Relaxed structures: F-43m NiMnSb(111) on P63/mmc Ru(0001)

3 cells of NiMnSb(111) on 7 of Ru(0001), with [2-1-1] along [5-4-10]; the film is strained by −0.6% and −0.6% in the plane and +0.7% along its normal. The learned potential PET-MAD placed the film on the substrate, for up to three pairs of terminations. DFT then relaxed up to 6 Å on each side of the interface, with the rest of the substrate held and the rest of the film rigid, and the same atoms of each slab alone.

The interface (12 Mn, 12 Ni, 42 Ru and 12 Sb atoms), relaxed in r2SCAN+rVV10:
78
Lattice="-1.3496 7.0126 0 -5.3983 -4.6751 0 0 0 38.4" pbc="T T F"
Ru -5.397 -3.118 6.979
Ru -4.048 -0.78 6.979
Ru -1.349 -0.78 6.979
Ru -5.397 1.557 6.979
Ru -2.698 1.557 6.979
Ru -4.048 3.895 6.979
Ru -1.349 3.895 6.979
Ru -5.398 -1.558 9.031
Ru -2.699 -1.558 9.031
Ru -4.049 0.779 9.031
Ru -1.349 0.78 9.031
Ru -5.398 3.117 9.031
Ru -2.699 3.117 9.031
Ru -1.349 5.455 9.031
Ru -5.399 -3.118 11.182
Ru -4.049 -0.78 11.182
Ru -1.35 -0.78 11.182
Ru -5.399 1.557 11.182
Ru -2.7 1.557 11.182
Ru -4.049 3.895 11.182
Ru -1.35 3.895 11.182
Ru -5.401 -1.541 13.336
Ru -2.701 -1.547 13.338
Ru -4.044 0.775 13.338
Ru -1.363 0.774 13.338
Ru -5.403 3.115 13.336
Ru -2.689 3.107 13.336
Ru -1.367 5.449 13.337
Ru -5.425 -3.096 15.41
Ru -5.406 1.53 15.422
Ru -4.024 3.908 15.408
Ru -4.049 -0.774 15.493
Ru -1.352 -0.775 15.501
Ru -2.706 1.558 15.501
Ru -1.353 3.899 15.486
Ru -5.403 3.125 17.362
Ru -5.359 -1.604 17.556
Ru -2.746 -1.582 17.566
Ru -4.051 0.831 17.585
Ru -1.318 0.77 17.575
Ru -2.765 3.114 17.562
Ru -1.335 5.513 17.573
Mn -1.332 3.857 19.549
Mn -2.673 -0.058 19.635
Mn -5.379 3.046 19.669
Ni -3.147 2.26 20.145
Ni -4.447 -1.625 20.154
Ni -1.787 6.211 20.193
Sb -4.939 0.703 21.137
Sb -0.885 1.535 21.133
Sb -3.558 4.612 21.134
Mn -4.476 -1.612 22.8
Mn -3.138 2.282 22.797
Mn -1.786 6.191 22.806
Ni -4.933 0.727 23.676
Ni -0.883 1.512 23.676
Ni -3.58 4.622 23.675
Sb -2.682 -0.051 24.526
Sb -5.381 3.066 24.526
Sb -1.332 3.845 24.526
Mn -4.931 0.728 26.231
Mn -0.882 1.508 26.231
Mn -3.581 4.624 26.231
Ni -2.682 -0.051 27.084
Ni -5.381 3.066 27.084
Ni -1.332 3.845 27.084
Sb -4.481 -1.609 27.936
Sb -3.131 2.287 27.936
Sb -1.782 6.183 27.936
Mn -2.682 -0.051 29.641
Mn -5.381 3.066 29.641
Mn -1.332 3.845 29.641
Ni -4.481 -1.609 30.493
Ni -3.131 2.287 30.493
Ni -1.782 6.183 30.493
Sb -4.931 0.728 31.346
Sb -0.882 1.508 31.346
Sb -3.581 4.624 31.346

The strained slab of F-43m NiMnSb(111) alone (12 Mn, 12 Ni and 12 Sb atoms), relaxed in r2SCAN+rVV10:
36
Lattice="-1.3496 7.0126 0 -5.3983 -4.6751 0 0 0 25.6" pbc="T T F"
Mn -2.683 -0.048 6.896
Mn -5.382 3.069 6.896
Mn -1.333 3.848 6.896
Ni -4.482 -1.606 7.709
Ni -3.132 2.29 7.709
Ni -1.782 6.186 7.709
Sb -4.932 0.731 8.51
Sb -0.883 1.511 8.51
Sb -3.582 4.627 8.51
Mn -4.487 -1.605 10.226
Mn -3.137 2.291 10.226
Mn -1.787 6.187 10.226
Ni -4.934 0.732 11.08
Ni -0.886 1.511 11.08
Ni -3.585 4.628 11.08
Sb -2.684 -0.047 11.948
Sb -5.384 3.069 11.948
Sb -1.335 3.849 11.948
Mn -4.934 0.732 13.652
Mn -0.885 1.511 13.652
Mn -3.584 4.628 13.652
Ni -2.684 -0.047 14.505
Ni -5.384 3.069 14.505
Ni -1.335 3.849 14.505
Sb -4.484 -1.606 15.357
Sb -3.134 2.29 15.357
Sb -1.785 6.186 15.357
Mn -2.684 -0.047 17.062
Mn -5.384 3.069 17.062
Mn -1.335 3.849 17.062
Ni -4.484 -1.606 17.915
Ni -3.134 2.29 17.915
Ni -1.785 6.186 17.915
Sb -4.934 0.732 18.767
Sb -0.885 1.511 18.767
Sb -3.584 4.628 18.767
